Relaxed structures: I41/amd Sn(100) on Cmcm FeAl6(100)

6 cells of Sn(100) on 2 of FeAl6(100), with [001] along [010]; the film is strained by +0.3% and −1.0% in the plane and +0.5% along its normal. The learned potential PET-MAD placed the film on the substrate, for up to three pairs of terminations. DFT then relaxed up to 6 Å on each side of the interface, with the rest of the substrate held and the rest of the film rigid, and the same atoms of each slab alone.

The interface (Al96Fe16Sn48), relaxed in r2SCAN+rVV10:
160
Lattice="6.3901 0 0 0 17.3308 0 0 0 38.4" pbc="T T F"
Al 3.201 0.002 6.884
Al 1.397 2.158 6.943
Al 3.195 4.335 6.89
Al 3.201 8.668 6.884
Al 1.397 10.823 6.943
Al 3.195 13.001 6.89
Al 4.987 6.5 6.951
Al 4.987 15.165 6.951
Al 5.496 0.889 7.885
Al 5.498 3.436 7.882
Al 0.885 5.224 7.885
Al 0.894 7.774 7.879
Al 5.496 9.554 7.885
Al 5.498 12.101 7.882
Al 0.885 13.89 7.885
Al 0.894 16.44 7.879
Fe 3.485 2.166 8.22
Fe 2.9 6.497 8.221
Fe 3.485 10.831 8.22
Fe 2.9 15.162 8.221
Al 3.192 -0.001 9.438
Al 3.193 4.331 9.442
Al 3.192 8.664 9.438
Al 3.193 12.996 9.442
Al 1.377 2.166 9.548
Al 5.008 6.497 9.549
Al 1.377 10.831 9.548
Al 5.008 15.163 9.549
Al 4.58 2.163 10.43
Al 1.811 6.496 10.434
Al 4.58 10.829 10.43
Al 1.811 15.161 10.434
Al 0.001 -0.001 10.48
Al 6.388 4.331 10.482
Al 0.001 8.665 10.48
Al 6.388 12.996 10.482
Al 2.254 0.853 11.819
Fe 0.244 2.166 11.819
Al 2.254 3.479 11.819
Al 4.136 5.186 11.819
Fe 6.146 6.499 11.819
Al 4.136 7.812 11.819
Al 2.254 9.518 11.819
Fe 0.244 10.832 11.819
Al 2.254 12.145 11.819
Al 4.136 13.851 11.819
Fe 6.146 15.164 11.819
Al 4.136 16.478 11.819
Al 0 0 13.121
Al 0 4.333 13.121
Al 0 8.665 13.121
Al 0 12.998 13.121
Al 4.528 2.166 13.16
Al 1.862 6.499 13.16
Al 4.528 10.832 13.16
Al 1.862 15.164 13.16
Al 3.195 0 14.2
Al 1.333 2.166 14.162
Al 3.195 4.333 14.2
Al 5.057 6.499 14.162
Al 3.195 8.665 14.2
Al 1.333 10.832 14.162
Al 3.195 12.998 14.2
Al 5.057 15.164 14.162
Al 5.42 0.821 15.538
Fe 3.448 2.195 15.465
Al 5.493 3.438 15.49
Al 0.967 5.148 15.538
Fe 2.929 6.532 15.48
Al 0.883 7.776 15.494
Fe 3.441 10.864 15.475
Al 5.481 12.11 15.506
Al 0.968 13.801 15.536
Fe 2.93 15.194 15.475
Al 0.888 16.429 15.486
Al 5.418 9.508 15.564
Al 3.003 0.103 16.823
Al 3.384 4.417 16.823
Al 3.017 8.764 16.83
Al 3.361 13.09 16.826
Al 1.401 2.382 16.92
Al 4.971 6.696 16.895
Al 1.388 11.043 16.935
Al 4.98 15.358 16.883
Al 4.579 2.106 17.793
Al 1.827 6.426 17.779
Al 1.814 15.12 17.774
Al 0.218 0.126 17.924
Al 6.16 4.426 17.944
Al 0.159 8.788 17.947
Al 4.516 10.813 17.874
Al 6.138 13.106 17.959
Fe 6.111 6.648 19.032
Fe 6.107 15.325 19.033
Al 2.339 3.675 19.177
Fe 0.248 11.016 19.246
Al 2.293 12.378 19.19
Al 4.09 16.633 19.178
Fe 0.34 2.337 19.252
Al 4.096 7.964 19.266
Al 2.309 9.756 19.433
Al 2.353 1.092 19.623
Al 4.105 5.439 19.721
Al 4.079 14.135 19.81
Al 4.6 2.653 20.323
Al 1.772 6.942 20.353
Al 1.77 15.515 20.387
Al 6.255 0.133 20.486
Al 0.17 4.715 20.494
Al 4.517 11.227 20.527
Al 0.073 13.355 20.532
Al 6.234 8.823 20.556
Sn 1.475 11.101 21.863
Sn 0.788 2.438 22.244
Sn 2.159 5.266 22.681
Sn 4.435 8.247 22.765
Sn 4.501 13.993 22.775
Sn 2.053 16.988 22.838
Sn 3.885 2.389 22.934
Sn 5.164 5.297 22.874
Sn 1.431 8.294 22.929
Sn 1.464 13.931 22.939
Sn 5.136 16.92 22.95
Sn 4.911 11.116 23.386
Sn 5.92 5.297 25.726
Sn 2.694 5.407 25.73
Sn 0.486 8.168 25.737
Sn 2.922 11.137 25.699
Sn 6.019 16.951 25.746
Sn 0.422 2.475 25.789
Sn 3.448 2.484 25.833
Sn 3.781 8.25 25.786
Sn 3.8 14.004 25.804
Sn 0.499 14.056 25.765
Sn 2.765 16.856 25.793
Sn 6.376 11.115 25.883
Sn 1.327 2.455 28.723
Sn 4.522 2.455 28.723
Sn 2.105 5.348 28.722
Sn 5.3 5.348 28.722
Sn 1.327 8.232 28.723
Sn 4.522 8.232 28.723
Sn 2.105 11.124 28.722
Sn 5.3 11.124 28.722
Sn 1.327 14.009 28.723
Sn 4.522 14.009 28.723
Sn 2.105 16.901 28.722
Sn 5.3 16.901 28.722
Sn 0.55 2.462 31.617
Sn 3.745 2.462 31.617
Sn 2.865 5.348 31.618
Sn 6.06 5.348 31.618
Sn 0.55 8.239 31.617
Sn 3.745 8.239 31.617
Sn 2.865 11.125 31.618
Sn 6.06 11.125 31.618
Sn 0.55 14.016 31.617
Sn 3.745 14.016 31.617
Sn 2.865 16.902 31.618
Sn 6.06 16.902 31.618

The strained slab of I41/amd Sn(100) alone (Sn48), relaxed in r2SCAN+rVV10:
48
Lattice="6.3901 0 0 0 17.3308 0 0 0 22.4" pbc="T T F"
Sn 2.242 5.483 6.764
Sn 5.437 5.484 6.764
Sn 1.053 8.268 6.798
Sn 4.247 8.268 6.798
Sn 2.255 11.051 6.765
Sn 5.45 11.05 6.765
Sn 1.558 2.572 7.028
Sn 4.754 2.572 7.029
Sn 1.506 13.952 7.008
Sn 4.701 13.952 7.008
Sn 1.65 16.927 7.028
Sn 4.844 16.927 7.029
Sn 2.676 5.473 9.716
Sn 5.871 5.473 9.716
Sn 0.66 8.267 9.745
Sn 3.856 8.267 9.745
Sn 2.673 11.059 9.718
Sn 5.869 11.059 9.719
Sn 0.304 2.567 9.777
Sn 3.498 2.567 9.778
Sn 0.326 13.958 9.776
Sn 3.521 13.957 9.776
Sn 3.037 16.925 9.752
Sn 6.232 16.925 9.752
Sn 1.25 2.484 12.701
Sn 4.445 2.484 12.701
Sn 2.028 5.376 12.7
Sn 5.223 5.376 12.7
Sn 1.25 8.261 12.701
Sn 4.445 8.261 12.701
Sn 2.028 11.153 12.7
Sn 5.223 11.153 12.7
Sn 1.25 14.037 12.701
Sn 4.445 14.037 12.701
Sn 2.028 16.93 12.7
Sn 5.223 16.93 12.7
Sn 0.474 2.49 15.596
Sn 3.669 2.49 15.596
Sn 2.789 5.376 15.596
Sn 5.984 5.376 15.596
Sn 0.474 8.267 15.596
Sn 3.669 8.267 15.596
Sn 2.789 11.153 15.596
Sn 5.984 11.153 15.596
Sn 0.474 14.044 15.596
Sn 3.669 14.044 15.596
Sn 2.789 16.93 15.596
Sn 5.984 16.93 15.596
